Relaxed structures from a DFT study of these cases:
- the sublimation Ti2(C6H18N4Si)2(NMe2)4(s) → Ti2(C6H18N4Si)2(NMe2)4(g) (C6H18N4Si has SMILES CN(C)[Si]([N-2])(N(C)C)N(C)C); molecular crystal, 1 formula unit per primitive cell
- the sublimation 1/2 Ti2(C6H18N4Si)2(NMe2)4(s) → TiC10H30N6Si(g) (C6H18N4Si has SMILES CN(C)[Si]([N-2])(N(C)C)N(C)C); molecular crystal, 1 formula unit per primitive cell
- gaseous Ti2(C6H18N4Si)2(NMe2)4 in the saturated vapor over solid Ti2(C6H18N4Si)2(NMe2)4 (C6H18N4Si has SMILES CN(C)[Si]([N-2])(N(C)C)N(C)C); molecular crystal, 1 formula unit per primitive cell
- gaseous TiC10H30N6Si in the saturated vapor over solid Ti2(C6H18N4Si)2(NMe2)4 (C6H18N4Si has SMILES CN(C)[Si]([N-2])(N(C)C)N(C)C); molecular crystal, 1 formula unit per primitive cell
- gaseous Ti2(C6H18N4Si)2(NMe2)4 (C6H18N4Si has SMILES CN(C)[Si]([N-2])(N(C)C)N(C)C); 1 formula unit per primitive cell
- gaseous TiC10H30N6Si, the monomer of Ti2(C6H18N4Si)2(NMe2)4 (C6H18N4Si has SMILES CN(C)[Si]([N-2])(N(C)C)N(C)C); 1 formula unit per primitive cell

They can include metastable forms, forms that only their symmetry keeps from distorting, and reference structures, such as a clean host or a free molecule. Many lattices were held, and may come from another functional.

The crystal (TiC10H30N6Si), relaxed in rev-vdW-DF2 with the lattice free:
{"group": "P-1", "cell": {"a": 8.315, "b": 10.529, "c": 10.669, "alpha": 68.17, "beta": 72.39, "gamma": 78.56}, "sites": [["C", "2i", 0.0336, 0.9031, 0.803], ["C", "2i", 0.1079, 0.3038, 0.5944], ["C", "2i", 0.1095, 0.1684, 0.4555], ["C", "2i", 0.1455, 0.5538, 0.8178], ["C", "2i", 0.1518, 0.7879, 0.0016], ["C", "2i", 0.3335, 0.1167, 0.8476], ["C", "2i", 0.3478, 0.59, 0.594], ["C", "2i", 0.3718, 0.8574, 0.2727], ["C", "2i", 0.3978, 0.443, 0.1809], ["C", "2i", 0.4213, 0.244, 0.1125], ["H", "2i", 0.0114, 0.0004, 0.1724], ["H", "2i", 0.018, 0.8654, 0.4836], ["H", "2i", 0.0222, 0.7205, 0.3406], ["H", "2i", 0.0466, 0.5386, 0.7757], ["H", "2i", 0.0475, 0.7194, 0.0531], ["H", "2i", 0.0588, 0.9293, 0.6894], ["H", "2i", 0.0723, 0.1635, 0.1464], ["H", "2i", 0.0819, 0.5992, 0.9001], ["H", "2i", 0.0895, 0.262, 0.3668], ["H", "2i", 0.0937, 0.4015, 0.5079], ["H", "2i", 0.1124, 0.8761, 0.0406], ["H", "2i", 0.1764, 0.3227, 0.6584], ["H", "2i", 0.1819, 0.0875, 0.4128], ["H", "2i", 0.2055, 0.4498, 0.8676], ["H", "2i", 0.213, 0.0926, 0.8424], ["H", "2i", 0.2542, 0.5861, 0.5404], ["H", "2i", 0.2651, 0.7311, 0.0362], ["H", "2i", 0.2762, 0.4227, 0.2621], ["H", "2i", 0.2763, 0.8542, 0.3708], ["H", "2i", 0.2906, 0.2222, 0.1755], ["H", "2i", 0.3101, 0.2172, 0.865], ["H", "2i", 0.3272, 0.9401, 0.1858], ["H", "2i", 0.367, 0.5084, 0.0811], ["H", "2i", 0.3678, 0.0376, 0.9413], ["H", "2i", 0.3774, 0.7585, 0.2553], ["H", "2i", 0.4102, 0.4838, 0.6301], ["H", "2i", 0.4132, 0.3053, 0.0042], ["H", "2i", 0.4454, 0.6556, 0.5162], ["H", "2i", 0.4679, 0.5021, 0.2094], ["H", "2i", 0.4952, 0.1451, 0.1123], ["N", "2i", 0.1852, 0.8349, 0.8505], ["N", "2i", 0.1976, 0.1944, 0.5408], ["N", "2i", 0.2675, 0.6422, 0.7083], ["N", "2i", 0.4158, 0.8931, 0.5863], ["N", "2i", 0.4652, 0.1201, 0.7208], ["N", "2i", 0.4996, 0.3174, 0.1665], ["Si", "2i", 0.3474, 0.7631, 0.7419], ["Ti", "2i", 0.4037, 0.0845, 0.5778]]}

A free molecule (20 C, 60 H, 12 N, 2 Si and 2 Ti atoms), relaxed in rev-vdW-DF2:
96
pbc="F F F"
H 3.985 -1.459 4.278
H 2.286 -1.834 4.685
H 2.907 -0.169 4.878
H 3.413 1.151 2.847
H 2.986 0.472 1.25
H 4.421 -0.138 2.137
H 3.637 -4.378 2.007
H 4.102 -2.652 2.103
H 4.232 -3.532 0.554
H 0.552 -3.601 0.075
H 2.092 -4.033 -0.714
H 1.538 -4.951 0.715
H 0.913 -3.933 4.678
H 1.195 -4.44 2.988
H -0.465 -4.412 3.65
H -1.52 -2.156 4.091
H -0.601 -0.695 3.622
H -0.114 -1.631 5.061
H -3.985 1.459 -4.278
H -2.286 1.834 -4.685
H -2.907 0.169 -4.878
H -3.413 -1.151 -2.847
H -2.986 -0.472 -1.25
H -4.421 0.138 -2.137
H -3.637 4.378 -2.007
H -4.102 2.652 -2.103
H -4.232 3.532 -0.554
H -0.552 3.601 -0.075
H -2.092 4.033 0.714
H -1.538 4.951 -0.715
H -0.913 3.933 -4.678
H -1.195 4.44 -2.988
H 0.465 4.412 -3.65
H 1.52 2.156 -4.091
H 0.601 0.695 -3.622
H 0.114 1.631 -5.061
H 1.274 2.207 1.421
H 1.243 2.304 3.204
H 0.484 3.595 2.224
H -0.953 2.006 4.369
H -2.389 1.588 3.392
H -1.714 3.246 3.335
H -4.534 0.201 0.452
H -3.478 1.535 0.981
H -4.33 0.533 2.199
H -3.586 -1.915 2.407
H -2.101 -2.398 1.531
H -3.641 -2.162 0.64
H -1.274 -2.207 -1.421
H -1.243 -2.304 -3.204
H -0.484 -3.595 -2.224
H 0.953 -2.006 -4.369
H 2.389 -1.588 -3.392
H 1.714 -3.246 -3.335
H 4.534 -0.201 -0.452
H 3.478 -1.535 -0.981
H 4.33 -0.533 -2.199
H 3.586 1.915 -2.407
H 2.101 2.398 -1.531
H 3.641 2.162 -0.64
N 2.524 -0.768 2.883
N 2.269 -2.99 1.129
N 0.361 -2.519 3.179
N -2.524 0.768 -2.883
N -2.269 2.99 -1.129
N -0.361 2.519 -3.179
N -0.598 1.769 2.291
N -2.655 -0.389 1.268
N 0.598 -1.769 -2.291
N 2.655 0.389 -1.268
N 0.476 -0.856 0.882
N -0.476 0.856 -0.882
C 2.942 -1.074 4.239
C 3.374 0.22 2.248
C 3.617 -3.405 1.467
C 1.581 -3.936 0.265
C 0.51 -3.884 3.643
C -0.505 -1.718 4.024
C -2.942 1.074 -4.239
C -3.374 -0.22 -2.248
C -3.617 3.405 -1.467
C -1.581 3.936 -0.265
C -0.51 3.884 -3.643
C 0.505 1.718 -4.024
C 0.656 2.499 2.283
C -1.454 2.167 3.39
C -3.799 0.506 1.224
C -3.009 -1.779 1.469
C -0.656 -2.499 -2.283
C 1.454 -2.167 -3.39
C 3.799 -0.506 -1.224
C 3.009 1.779 -1.469
Si 1.405 -1.767 2.015
Si -1.405 1.767 -2.015
Ti -0.937 0.402 0.974
Ti 0.937 -0.402 -0.974

A free molecule (10 C, 30 H, 6 N, 1 Si and 1 Ti atoms), relaxed in rev-vdW-DF2:
48
pbc="F F F"
H 2.39 -0.838 -0.403
H 2.637 -1.068 -2.162
H 3.468 -2.142 -1.005
H 1.597 -2.986 -3.279
H 0.667 -4.167 -2.319
H 2.44 -4.087 -2.156
H -3.178 -4.075 -1.616
H -1.437 -4.342 -1.863
H -2.334 -3.259 -2.962
H -3.194 -1.106 -2.073
H -2.746 -0.615 -0.411
H -3.96 -1.912 -0.678
H 2.952 3.015 0.722
H 1.792 2.598 -0.572
H 3.284 1.636 -0.36
H 3.402 0.095 1.672
H 1.978 0.052 2.752
H 3.056 1.478 2.748
H -0.943 3.292 3.237
H 0.746 2.799 2.912
H -0.138 2.117 4.311
H -2.235 -0.046 2.164
H -1.979 0.484 3.851
H -2.783 1.578 2.69
H -0.443 3.843 -0.735
H -1.277 3.341 0.766
H -2.101 3.187 -0.811
H -1.44 1.357 -2.328
H -0.131 0.25 -1.824
H 0.256 1.914 -2.36
N -0.159 -0.796 0.662
N 1.384 -2.501 -1.216
N -1.936 -2.457 -1.025
N 1.751 1.303 1.079
N -0.68 1.343 2.415
N -0.616 1.734 -0.416
Ti -0.221 -2.301 -0.158
C 2.523 -1.592 -1.189
C 1.524 -3.476 -2.286
C -2.23 -3.577 -1.904
C -3.008 -1.473 -1.042
C 2.474 2.174 0.178
C 2.582 0.706 2.105
C -0.234 2.436 3.253
C -1.978 0.818 2.794
C -1.127 3.085 -0.293
C -0.473 1.297 -1.79
Si 0.075 0.882 0.929

A free molecule (10 C, 30 H, 6 N, 1 Si and 1 Ti atoms), relaxed in rev-vdW-DF2:
48
pbc="F F F"
H 1.166 -2.047 4.296
H 2.066 -3.195 3.269
H 0.488 -3.659 3.965
H 1.15 -3.76 1.022
H -0.325 -2.916 0.458
H -0.431 -4.166 1.74
H 3.179 0.8 3.485
H 1.922 -0.077 4.396
H 2.021 1.7 4.502
H 0.828 2.241 1.051
H 2.539 2.196 1.578
H 1.336 3.075 2.558
H -0.791 3.317 -2.924
H 0.554 2.138 -2.886
H 0.627 3.626 -1.889
H -0.982 3.791 0.068
H -1.962 2.349 0.459
H -2.377 3.357 -0.96
H -2.733 -2.288 -1.984
H -3.976 -1.276 -1.199
H -2.502 -1.73 -0.295
H -2.208 1.215 -3.257
H -2.526 -0.447 -3.833
H -3.796 0.455 -2.96
H 2.328 -0.613 -0.686
H 1.964 1.112 -0.977
H 2.685 0.123 -2.278
H 1.246 -1.513 -3.469
H -0.442 -1.723 -2.924
H 0.909 -2.338 -1.923
N -0.7 -0.096 0.613
N 0.37 -2.292 2.343
N 1.214 0.957 2.682
N -0.666 2.103 -1.178
N -2.216 -0.23 -1.728
N 0.627 -0.215 -1.921
Ti -0.048 -0.415 2.171
C 1.053 -2.817 3.515
C 0.179 -3.33 1.341
C 2.12 0.837 3.813
C 1.486 2.174 1.928
C -0.04 2.825 -2.269
C -1.536 2.935 -0.369
C -2.883 -1.437 -1.284
C -2.704 0.268 -3
C 1.959 0.115 -1.443
C 0.58 -1.506 -2.584
Si -0.751 0.378 -1.035
